Relaxed structures from a DFT study of interstitial O near the interface of amorphous Al2O3 on amorphous InGaZnO4

They can include metastable forms and reference structures, such as a clean host or a free molecule. Learned potentials proposed many of the starting structures, and made any amorphous part.

A periodic cell (Al52Ga20In20O159Zn20, charge +1, net moment 1 μB), relaxed in r2SCAN:
271
Lattice="11 0 0 0 11 0 0 0 25.6374" pbc="T T T"
O 7.583 9.504 0.241
Ga 8.285 3.757 0.342
O 0.277 9.936 0.255
In 2.569 3.963 0.527
Zn 6.926 0.269 0.675
Zn 3.555 0.55 0.69
O 5.703 7.2 0.661
Ga 5.695 5.317 1.101
O 8.978 5.33 1.098
In 3.577 7.527 1.091
O 1.393 7.734 1.135
In 9.416 9.104 1.093
O 5.869 3.234 1.193
In 10.957 6.153 1.176
O 3.842 5.401 1.335
O 3.096 2.21 1.647
O 9.068 2.658 1.629
O 3.361 9.813 1.591
Zn 10.971 2.898 1.667
O 0.409 0.979 1.771
Zn 1.484 9.658 1.846
O 0.935 4.471 2.183
O 5.824 0.292 2.335
O 9.671 7.532 2.546
O 8.83 10.579 2.541
Ga 5.822 2.112 2.589
O 6.412 5.562 2.88
Zn 8.466 5.802 2.962
Ga 10.405 0.301 3.147
O 4.336 7.709 3.095
Ga 2.872 2.02 3.444
Zn 8.87 2.845 3.543
O 0.437 9.719 3.507
In 4.325 9.886 3.477
O 1.105 6.709 3.7
O 7.168 2.069 3.859
O 4.62 2.683 3.905
Zn 5.013 4.695 3.993
Ga 1.36 4.864 3.975
Ga 10.78 7.963 3.971
O 2.949 0.354 4.159
In 7.449 10.923 4.218
O 9.364 4.538 4.255
Zn 2.921 7.118 4.292
In 6.077 7.338 4.303
O 1.649 2.995 4.355
O 6.076 9.403 4.464
O 10.109 1.449 4.55
O 3.227 5.179 4.579
O 7.964 6.904 5.028
Zn 1.649 10.169 5.027
O 3.017 8.833 5.146
Ga 5.747 2.406 5.516
O 6.187 4.223 5.553
O 8.812 10.083 5.604
Zn 0.136 2.905 5.65
O 10.708 8.103 5.766
O 0.856 4.877 5.892
O 6.648 0.907 6.013
In 8.304 4.989 5.963
O 5.079 6.803 6.11
In 2.806 4.039 6.379
O 4.151 2.326 6.583
In 8.735 8.231 6.648
In 9.828 0.509 6.673
Zn 0.323 6.51 6.727
O 0.904 10.73 6.733
In 3.935 8.281 6.951
Zn 2.761 0.889 7.081
O 9.747 2.612 7.075
O 1.526 2.515 7.171
Zn 5.668 5.352 7.33
O 9.442 6.253 7.38
O 4.198 10.374 7.354
O 1.811 7.627 7.591
In 6.398 10.814 7.733
O 7.458 4.4 7.797
O 7.035 8.794 7.798
Ga 0.853 9.233 7.846
O 3.999 4.497 8.079
O 8.454 0.389 8.328
In 8.081 2.542 8.528
Ga 4.38 2.674 8.537
O 10.146 8.901 8.464
O 6.05 1.872 8.633
In 0.262 3.041 8.761
Zn 8.559 5.496 9.002
O 3.315 1.144 9.108
O 4.218 8.286 9.08
O 5.935 6.081 9.209
O 1.95 9.719 9.335
Ga 3.873 10.175 9.252
O 10.955 1.064 9.384
Zn 2.235 7.565 9.564
In 6.331 8.104 9.632
O 9.501 3.836 9.675
O 5.668 10.393 9.912
Zn 1.638 0.512 10.043
O 1.66 3.89 10.049
Ga 9.979 7.882 10.022
Ga 4.646 5.25 10.191
O 8.31 7.033 10.195
In 9.365 0.13 10.311
O 4.518 3.376 10.399
O 0.466 6.887 10.359
Zn 6.022 1.372 10.543
O 7.951 1.71 10.613
O 3.181 6.35 10.739
Ga 2.863 2.999 11.211
O 9.694 9.294 11.219
In 1.182 5.308 11.597
O 2.167 1.38 11.672
In 9.216 2.964 11.677
O 3.419 9.337 11.741
O 5.456 5.882 11.917
Zn 7.527 6.274 11.92
Ga 4.232 7.473 11.904
O 5.923 8.421 11.963
Zn 5.109 10.275 12.199
O 10.032 0.877 12.307
O 5.247 1.177 12.27
O 0.105 3.41 12.374
O 8.246 4.607 12.483
O 2.831 4.234 12.583
Ga 0.784 1.251 12.858
Ga 9.79 8.865 13.004
O 8.315 7.686 13.221
Ga 2.302 9.143 13.226
Zn 4.477 4.856 13.303
O 0.557 8.264 13.327
O 3.275 7.371 13.446
O 0.325 5.586 13.527
Ga 6.023 1.972 13.671
O 7.895 2.198 13.772
Ga 6.705 8.393 13.76
O 1.492 10.763 13.792
O 5.934 3.779 14.004
Al 0 3.925 14.113
Al 7.775 4.089 14.097
O 6.38 10.163 14.052
O 0.227 2.031 14.458
O 3.07 2.604 14.492
Al 0.608 6.954 14.522
O 9.496 9.895 14.499
In 9.331 0.971 14.677
O 9.405 3.914 15.02
O 3.071 9.255 15.048
O 7.424 5.605 15.056
O 5.716 7.603 15.226
O 4.119 5.68 15.278
Al 3.615 7.53 15.257
O 5.531 1.397 15.41
Al 1.896 10.47 15.541
O 3.446 3.331 15.575
O 1.947 6.737 15.599
O 10.228 7.236 15.578
O 1.004 4.077 15.666
Al 6.313 10.839 15.668
Al 5.798 5.759 15.836
Al 2.493 5.054 15.948
Al 8.681 6.465 15.998
Al 9.818 8.975 16.002
Al 0.988 2.326 16.13
O 2.15 1.05 16.247
O 7.939 0.264 16.265
O 8.191 8.211 16.343
O 0.423 9.737 16.337
Al 4.897 2.668 16.443
O 10.335 1.897 16.726
Al 9.479 3.494 16.821
O 5.711 4.174 16.801
O 5.544 9.724 16.782
Al 6.53 8.207 16.965
O 3.89 7.677 17.23
O 8.841 5.176 17.251
O 7.866 2.834 17.368
O 6.574 6.4 17.435
Al 7.173 4.457 17.73
O 2.477 5.185 17.728
O 2.72 10.231 17.65
Al 7.878 1.126 17.824
Al 4.156 9.323 17.808
O 4.275 1.973 17.9
O 1.474 2.628 18.004
Al 2.597 1.093 18.121
Al 0.964 9.636 18.052
Al 2.693 6.863 18.284
O 10.252 3.572 18.533
O 1.362 7.982 18.491
O 6.429 0.526 18.626
O 10.189 9.14 18.578
Al 10.809 1.826 18.705
Al 1.15 4.327 18.664
O 6.76 8.53 18.73
O 0.852 0.26 18.816
O 9.259 0.853 18.873
O 0.123 5.784 18.859
Al 7.201 6.84 19.225
Al 9.45 5.109 19.264
Al 10.707 7.484 19.27
O 7.455 4.813 19.421
O 8.948 6.884 19.364
Al 5.092 1.54 19.477
O 4.518 9.359 19.602
Al 9.449 10.305 19.698
Al 6.347 9.982 19.808
O 3.315 0.935 19.858
O 3.42 6.732 19.897
O 1.884 4.256 20.333
O 5.972 2.831 20.447
O 5.911 6.428 20.382
O 0.437 1.958 20.455
O 7.958 10.184 20.534
Al 0.956 0.229 20.727
Al 4.795 7.793 20.731
Al 6.125 4.659 20.84
O 2.057 9.793 20.839
O 5.531 0.381 20.868
Al 3.74 10.519 20.933
O 9.783 4.748 20.972
O 0.125 7.503 20.993
Al 2.938 5.503 21.066
O 10.433 10.396 21.104
Al 1.296 3.027 21.5
O 6.151 8.815 21.451
O 4.36 4.598 21.645
Al 6.584 1.685 21.833
Al 1.654 8.208 21.789
Al 0.053 5.822 21.854
O 3.583 8.237 22.006
O 1.819 6.299 22.168
Al 7.553 9.628 22.16
O 8.255 2.368 22.259
O 7.181 4.888 22.327
Al 8.864 4.229 22.417
O 0.993 0.508 22.534
O 2.692 2.481 22.507
O 0.445 4.01 22.658
O 3.848 10.948 22.753
Al 4.131 3.406 22.944
Al 10.592 10.274 22.895
O 6.947 0.124 22.998
O 9.037 9.103 23.001
O 5.603 2.442 23.13
O 9.774 5.981 23.108
Al 2.461 0.878 23.321
O 0.755 8.889 23.283
O 5.009 6.442 23.607
Al 4.137 7.915 23.64
Al 6.569 5.783 23.743
Al 5.324 10.841 23.749
Al 9.264 7.497 23.793
Al 8.714 1.762 23.884
O 9.995 0.556 24.197
O 9.314 3.568 24.212
O 7.566 7.194 24.21
O 5.358 9.134 24.25
Al 0.102 3.951 24.355
O 4.053 3.498 24.708
O 2.823 8.069 24.768
O 2.144 0.553 24.979
Al 5.71 2.67 25.035
Al 1.041 8.418 25.027
O 6.688 4.623 25.115
O 5.186 0.834 25.223
O 7.5 1.971 25.181
O 1.001 5.17 25.224
O 10.261 7.693 25.248
Al 6.556 8.252 25.227
O 0.572 2.591 25.368
Al 0.442 0.763 25.535

A periodic cell (Al52Ga20In20O159Zn20, charge +1, net moment 1 μB), relaxed in r2SCAN:
271
Lattice="11 0 0 0 11 0 0 0 25.6374" pbc="T T T"
O 7.584 9.488 0.223
Ga 8.307 3.759 0.316
O 0.287 9.923 0.252
In 2.586 3.952 0.494
Zn 6.975 0.262 0.699
Zn 3.573 0.534 0.687
O 5.714 7.192 0.661
Ga 5.704 5.306 1.074
O 8.979 5.333 1.101
In 3.589 7.516 1.086
O 1.401 7.724 1.148
In 9.417 9.093 1.051
O 5.868 3.24 1.173
In 10.955 6.153 1.177
O 3.849 5.387 1.329
O 3.106 2.202 1.642
O 9.092 2.667 1.611
Zn 10.992 2.904 1.641
O 3.338 9.822 1.62
O 0.423 0.982 1.749
Zn 1.462 9.643 1.855
O 0.932 4.481 2.179
O 5.816 0.287 2.358
O 8.773 10.626 2.44
O 9.619 7.558 2.546
Ga 5.771 2.122 2.56
O 6.396 5.569 2.869
Zn 8.444 5.822 2.949
Ga 10.348 0.322 3.066
O 4.295 7.705 3.097
Ga 2.833 2.028 3.432
Zn 8.823 2.899 3.499
O 0.365 9.739 3.493
In 4.257 9.888 3.511
O 1.008 6.724 3.712
O 7.135 2.106 3.814
O 4.581 2.704 3.879
Zn 4.968 4.713 3.956
Ga 1.315 4.883 3.967
Ga 10.698 7.996 3.99
In 7.358 10.924 4.109
O 2.902 0.382 4.205
Zn 2.837 7.129 4.229
O 1.621 3.016 4.347
O 9.339 4.559 4.268
In 6.03 7.331 4.292
O 10.076 1.476 4.473
O 6.006 9.398 4.49
O 3.184 5.207 4.553
O 7.924 6.916 5.015
Zn 1.564 10.197 5.018
O 2.911 8.832 5.112
Ga 5.729 2.438 5.468
O 6.16 4.252 5.522
O 8.739 10.046 5.46
Zn 0.086 2.957 5.614
O 10.645 8.137 5.8
O 6.617 0.92 5.934
O 0.82 4.901 5.892
In 8.247 5.006 5.963
O 5.066 6.827 6.129
In 2.77 4.039 6.343
In 9.73 0.544 6.449
O 4.144 2.329 6.544
In 8.644 8.244 6.606
Zn 0.255 6.516 6.737
O 0.776 10.746 6.708
In 3.83 8.258 6.902
Zn 2.731 0.934 6.979
O 9.706 2.622 7.014
O 1.473 2.498 7.109
O 4.142 10.39 7.221
Zn 5.613 5.372 7.365
O 9.372 6.308 7.403
O 1.717 7.659 7.606
In 6.327 10.83 7.634
O 7.402 4.429 7.799
O 7.023 8.842 7.829
Ga 0.761 9.262 7.835
O 3.955 4.498 8
O 8.41 0.415 8.128
In 8.07 2.553 8.485
Ga 4.371 2.711 8.498
O 6.046 1.873 8.605
O 10.074 9.044 8.609
In 0.228 3.031 8.717
O 3.271 1.178 9.037
Zn 8.505 5.509 9.037
O 4.152 8.334 9.009
Ga 3.8 10.242 9.084
O 5.884 6.086 9.269
O 1.908 9.783 9.276
O 10.879 1.177 9.636
O 9.442 3.807 9.615
Zn 2.238 7.615 9.582
In 6.255 8.112 9.624
O 5.56 10.407 9.842
O 1.665 3.866 9.945
In 9.321 10.896 9.96
Zn 1.598 0.528 10.066
Ga 9.938 7.888 10.116
O 8.269 7.054 10.243
O 0.452 6.919 10.34
O 4.534 3.384 10.356
Ga 4.692 5.258 10.386
Zn 6.072 1.385 10.51
O 8.036 1.499 10.578
O 3.193 6.398 10.756
Ga 2.856 2.985 11.129
O 9.733 9.353 11.287
In 1.129 5.301 11.514
In 9.299 2.787 11.624
O 2.23 1.352 11.667
O 3.209 9.229 11.784
Zn 4.806 10.315 11.877
O 5.427 5.94 12.039
Zn 7.507 6.253 12.037
Ga 4.196 7.514 11.962
O 5.802 8.579 12.001
O 5.249 1.109 12.196
O 0.015 3.631 12.255
O 2.752 4.224 12.448
O 8.249 4.506 12.36
O 10.173 1.051 12.761
Ga 0.993 1.271 13.023
Ga 9.76 8.921 13.088
O 8.216 7.798 13.2
Ga 2.208 9.121 13.335
O 0.518 8.248 13.408
Zn 3.841 5.288 13.488
O 3.304 7.241 13.544
O 6.165 3.56 13.575
O 0.637 5.602 13.618
Ga 6.212 1.373 13.685
O 7.907 2.086 13.826
Ga 6.637 8.59 13.764
O 1.518 10.758 13.936
Al 0.163 3.974 14.04
Al 7.986 3.986 14.018
O 6.441 10.396 14.188
O 1.077 2.502 14.346
O 5.26 4.171 14.324
O 9.505 9.912 14.585
Al 0.615 6.96 14.654
In 9.465 1.016 14.84
O 9.558 3.767 14.837
O 7.488 5.463 14.982
O 3.093 9.218 15.059
O 5.742 7.641 15.179
O 5.465 1.471 15.427
Al 3.623 7.539 15.406
O 4.073 5.773 15.522
O 10.158 7.221 15.581
Al 5.825 5.6 15.745
Al 1.967 10.443 15.68
O 1.929 6.802 15.772
O 3.09 3.435 15.897
Al 6.307 10.96 15.891
Al 8.589 6.479 16.048
Al 1.459 2.529 16.11
O 0.701 4.273 16.107
Al 9.814 8.965 16.066
Al 2.435 5.078 16.18
O 7.985 0.267 16.338
O 2.301 1.008 16.321
Al 4.616 2.742 16.416
O 8.168 8.251 16.351
O 0.461 9.673 16.381
O 10.606 1.875 16.496
Al 9.891 3.587 16.683
O 5.783 4.061 16.778
O 5.524 9.729 16.82
Al 6.491 8.181 16.916
O 8.138 2.807 17.237
O 8.963 5.139 17.174
O 6.697 6.358 17.288
O 3.953 7.689 17.332
Al 7.322 4.313 17.605
O 2.732 10.154 17.68
Al 7.98 1.179 17.845
O 4.327 1.909 17.932
O 2.525 5.236 17.932
Al 4.198 9.321 17.9
O 1.578 2.591 18.098
Al 0.981 9.592 18.097
Al 2.66 1.056 18.169
Al 2.741 6.899 18.396
O 10.356 3.524 18.52
O 6.518 0.528 18.622
O 1.38 7.967 18.599
O 10.194 9.109 18.581
Al 10.935 1.806 18.692
Al 1.171 4.314 18.7
O 6.726 8.464 18.703
O 9.374 0.856 18.847
O 0.904 0.214 18.854
O 0.131 5.76 18.92
Al 7.216 6.766 19.137
Al 9.475 5.055 19.231
O 7.489 4.745 19.316
O 8.95 6.839 19.33
Al 10.7 7.449 19.302
Al 5.149 1.506 19.479
O 4.568 9.349 19.662
Al 9.507 10.311 19.69
Al 6.404 9.943 19.799
O 3.372 0.881 19.901
O 3.473 6.757 19.994
O 5.96 6.376 20.34
O 1.89 4.257 20.392
O 0.485 1.925 20.48
O 6.02 2.799 20.456
O 8.011 10.154 20.514
Al 0.997 0.206 20.751
Al 6.17 4.619 20.792
Al 4.87 7.757 20.774
O 5.61 0.347 20.876
O 2.085 9.767 20.873
O 9.785 4.714 20.959
O 0.117 7.485 21.03
Al 3.779 10.469 20.976
Al 2.97 5.484 21.1
O 10.466 10.38 21.117
Al 1.321 3.006 21.519
O 6.231 8.764 21.469
O 4.401 4.57 21.646
Al 6.624 1.656 21.829
Al 0.075 5.789 21.835
Al 1.679 8.183 21.797
O 3.637 8.272 22.029
O 1.844 6.298 22.19
Al 7.612 9.613 22.151
O 8.287 2.344 22.263
O 7.204 4.859 22.303
Al 8.888 4.199 22.405
O 2.716 2.461 22.526
O 1.023 0.479 22.564
O 0.452 3.99 22.661
O 3.898 10.949 22.775
Al 4.169 3.371 22.93
Al 10.627 10.25 22.902
O 7.009 0.102 23.017
O 9.08 9.083 23.012
O 5.633 2.397 23.135
O 9.799 5.94 23.111
Al 2.496 0.86 23.331
O 0.785 8.868 23.297
O 5.04 6.448 23.598
Al 6.595 5.766 23.709
Al 4.161 7.919 23.653
Al 9.294 7.465 23.777
Al 5.376 10.838 23.763
Al 8.724 1.729 23.885
O 10.017 0.541 24.209
O 9.328 3.547 24.221
O 7.593 7.171 24.201
O 5.376 9.131 24.264
Al 0.11 3.954 24.352
O 4.083 3.487 24.695
O 2.846 8.056 24.785
O 2.167 0.536 24.988
Al 5.734 2.651 25.027
Al 1.06 8.401 25.029
O 6.71 4.616 25.097
O 5.219 0.819 25.248
O 7.519 1.958 25.191
O 1.01 5.169 25.227
O 10.281 7.669 25.244
Al 6.573 8.226 25.209
O 0.61 2.592 25.355
Al 0.462 0.756 25.515

A periodic cell (Al52Ga20In20O159Zn20, charge +1, net moment 1 μB), relaxed in r2SCAN:
271
Lattice="11 0 0 0 11 0 0 0 25.6374" pbc="T T T"
O 7.588 9.478 0.226
Ga 8.316 3.752 0.322
O 0.292 9.912 0.253
In 2.59 3.941 0.501
Zn 6.984 0.253 0.712
Zn 3.578 0.525 0.693
O 5.719 7.181 0.668
Ga 5.706 5.293 1.081
O 8.984 5.325 1.108
In 3.593 7.506 1.089
In 9.422 9.086 1.053
O 5.865 3.228 1.18
In 10.961 6.142 1.183
O 1.406 7.715 1.153
O 3.852 5.377 1.336
O 3.104 2.191 1.65
O 9.098 2.658 1.617
Zn 10.998 2.892 1.646
O 3.339 9.812 1.624
O 0.422 0.969 1.754
Zn 1.463 9.635 1.86
O 0.938 4.469 2.183
O 5.814 0.279 2.365
O 8.769 10.621 2.441
O 9.617 7.551 2.546
Ga 5.768 2.114 2.57
O 6.393 5.555 2.875
Zn 8.443 5.816 2.955
Ga 10.343 0.316 3.073
O 4.291 7.693 3.101
Ga 2.825 2.019 3.44
Zn 8.823 2.89 3.503
O 0.36 9.729 3.494
In 4.252 9.878 3.518
O 0.999 6.708 3.712
O 7.134 2.099 3.82
O 4.574 2.693 3.888
Zn 4.956 4.705 3.958
Ga 1.308 4.868 3.976
Ga 10.695 7.987 3.99
In 7.351 10.92 4.114
O 2.897 0.372 4.21
Zn 2.83 7.114 4.225
O 9.339 4.55 4.271
In 6.025 7.32 4.293
O 1.61 3.001 4.357
O 10.072 1.467 4.483
O 6.003 9.387 4.492
O 3.174 5.193 4.567
O 7.919 6.902 5.009
Zn 1.556 10.19 5.021
O 2.898 8.819 5.106
Ga 5.706 2.433 5.482
O 6.145 4.244 5.526
O 8.729 10.047 5.467
Zn 0.081 2.946 5.631
O 10.633 8.129 5.799
O 6.593 0.914 5.936
O 0.811 4.894 5.901
In 8.243 4.992 5.963
O 5.051 6.814 6.125
In 2.757 4.041 6.37
In 9.719 0.542 6.464
O 4.124 2.331 6.563
In 8.634 8.236 6.597
Zn 0.24 6.508 6.743
O 0.766 10.741 6.71
In 3.812 8.245 6.896
Zn 2.71 0.928 6.991
O 9.69 2.623 7.026
O 1.459 2.501 7.134
O 4.126 10.377 7.217
Zn 5.605 5.357 7.353
O 9.357 6.3 7.405
O 1.696 7.652 7.605
In 6.311 10.814 7.628
O 7.391 4.419 7.794
O 7.008 8.824 7.805
Ga 0.741 9.258 7.838
O 3.951 4.493 8.035
O 8.385 0.412 8.134
In 8.045 2.547 8.495
Ga 4.345 2.691 8.528
O 6.023 1.865 8.623
O 10.053 9.043 8.614
In 0.194 3.03 8.739
O 3.259 1.147 9.04
Zn 8.478 5.51 9.037
O 4.139 8.313 8.998
Ga 3.787 10.217 9.081
O 5.884 6.071 9.26
O 1.892 9.766 9.276
O 10.873 1.149 9.599
O 9.399 3.807 9.64
Zn 2.207 7.612 9.581
In 6.244 8.1 9.603
O 5.567 10.367 9.82
O 1.616 3.89 9.961
In 9.305 10.902 9.969
Zn 1.591 0.517 10.065
Ga 9.915 7.902 10.132
O 8.249 7.059 10.249
Ga 4.644 5.245 10.325
O 4.471 3.372 10.382
O 0.422 6.926 10.351
Zn 6.063 1.335 10.511
O 8.018 1.497 10.587
O 3.165 6.383 10.726
Ga 2.788 3.016 11.166
O 9.735 9.37 11.304
In 1.061 5.314 11.539
O 2.159 1.373 11.667
In 9.213 2.822 11.664
O 3.201 9.205 11.745
Ga 4.175 7.478 11.935
Zn 4.815 10.251 11.863
O 5.38 5.897 12.016
Zn 7.486 6.27 12.037
O 5.801 8.526 12.002
O 5.212 1.037 12.168
O 10.958 3.623 12.268
O 8.137 4.505 12.414
O 2.67 4.26 12.485
O 10.095 1.072 12.8
Ga 0.933 1.247 13.03
Ga 9.769 8.947 13.113
O 8.227 7.817 13.2
Ga 2.232 9.096 13.322
Zn 3.94 5.217 13.442
O 0.523 8.255 13.421
O 3.29 7.25 13.519
O 5.159 3.298 13.623
O 0.504 5.613 13.625
Ga 6.064 1.416 13.703
Ga 6.646 8.592 13.763
O 7.726 2.18 13.857
O 1.542 10.745 13.911
Al 0.138 3.957 14.057
Al 7.939 4.018 14.09
O 6.019 4.195 14.08
O 6.422 10.384 14.19
O 1.063 2.482 14.343
O 9.519 9.938 14.616
Al 0.632 6.962 14.659
In 9.362 1.071 14.837
O 9.529 3.692 14.859
O 7.595 5.566 15.037
O 3.114 9.2 15.061
O 5.77 7.629 15.198
O 4.154 5.699 15.384
Al 3.655 7.505 15.361
O 5.415 1.418 15.486
Al 5.896 5.694 15.747
O 1.986 6.745 15.727
O 10.233 7.26 15.659
Al 1.99 10.44 15.655
O 3.117 3.405 15.865
Al 6.302 10.935 15.887
Al 1.464 2.503 16.1
O 0.714 4.253 16.08
Al 2.471 5.039 16.139
Al 8.682 6.513 16.11
Al 9.855 9.004 16.103
O 7.967 0.283 16.343
O 2.326 0.992 16.323
Al 4.631 2.738 16.444
O 8.212 8.264 16.394
O 0.507 9.685 16.386
O 10.608 1.856 16.516
Al 9.897 3.561 16.703
O 5.826 4.076 16.674
O 5.552 9.703 16.842
Al 6.542 8.187 16.954
O 8.994 5.131 17.204
O 8.138 2.807 17.268
O 6.702 6.362 17.333
O 3.967 7.647 17.305
Al 7.325 4.326 17.601
O 2.772 10.149 17.701
Al 7.975 1.175 17.865
O 2.554 5.206 17.896
Al 4.213 9.279 17.899
O 4.338 1.956 17.974
O 1.596 2.578 18.085
Al 1.023 9.586 18.096
Al 2.682 1.046 18.175
Al 2.758 6.867 18.381
O 10.379 3.51 18.527
O 6.518 0.519 18.641
O 1.405 7.949 18.579
O 10.218 9.101 18.565
Al 10.947 1.785 18.675
Al 1.198 4.294 18.693
O 6.756 8.458 18.736
O 9.381 0.836 18.845
O 0.924 0.203 18.853
O 0.164 5.746 18.918
Al 9.5 5.041 19.225
Al 7.235 6.754 19.169
O 7.487 4.742 19.319
O 8.976 6.826 19.323
Al 10.727 7.438 19.29
Al 5.157 1.5 19.503
O 4.582 9.325 19.667
Al 9.518 10.292 19.688
Al 6.413 9.937 19.817
O 3.386 0.867 19.91
O 3.49 6.733 19.982
O 1.913 4.238 20.384
O 5.977 6.369 20.368
O 0.498 1.912 20.473
O 6.036 2.787 20.474
O 8.025 10.148 20.525
Al 1.01 0.194 20.748
Al 6.182 4.607 20.806
Al 4.881 7.746 20.781
O 5.617 0.334 20.893
O 2.095 9.751 20.872
O 9.793 4.707 20.956
O 0.132 7.477 21.02
Al 3.789 10.452 20.981
Al 2.983 5.47 21.099
O 10.481 10.361 21.113
Al 1.331 2.993 21.515
O 6.238 8.76 21.483
O 4.412 4.558 21.653
Al 6.637 1.645 21.845
Al 0.082 5.782 21.831
Al 1.688 8.171 21.798
O 3.644 8.25 22.031
O 1.852 6.282 22.183
Al 7.623 9.606 22.162
O 8.3 2.332 22.271
O 7.218 4.846 22.314
Al 8.903 4.188 22.408
O 2.723 2.45 22.529
O 1.032 0.467 22.562
O 0.457 3.976 22.658
O 3.903 10.932 22.781
Al 4.176 3.36 22.937
Al 10.638 10.239 22.901
O 7.018 0.093 23.03
O 9.092 9.073 23.017
O 5.641 2.386 23.145
O 9.81 5.934 23.107
Al 2.503 0.848 23.334
O 0.794 8.854 23.298
O 5.05 6.434 23.606
Al 6.605 5.754 23.718
Al 4.169 7.904 23.657
Al 9.302 7.455 23.782
Al 5.382 10.824 23.77
Al 8.734 1.72 23.895
O 10.028 0.531 24.21
O 9.338 3.54 24.227
O 7.602 7.16 24.208
O 5.38 9.118 24.27
Al 0.121 3.942 24.352
O 4.088 3.475 24.702
O 2.85 8.041 24.787
O 2.173 0.525 24.991
Al 5.739 2.638 25.036
Al 1.066 8.389 25.033
O 6.717 4.605 25.106
O 7.527 1.949 25.198
O 1.016 5.159 25.23
O 10.289 7.658 25.248
Al 6.579 8.214 25.216
O 5.225 0.807 25.255
O 0.618 2.581 25.359
Al 0.468 0.745 25.519
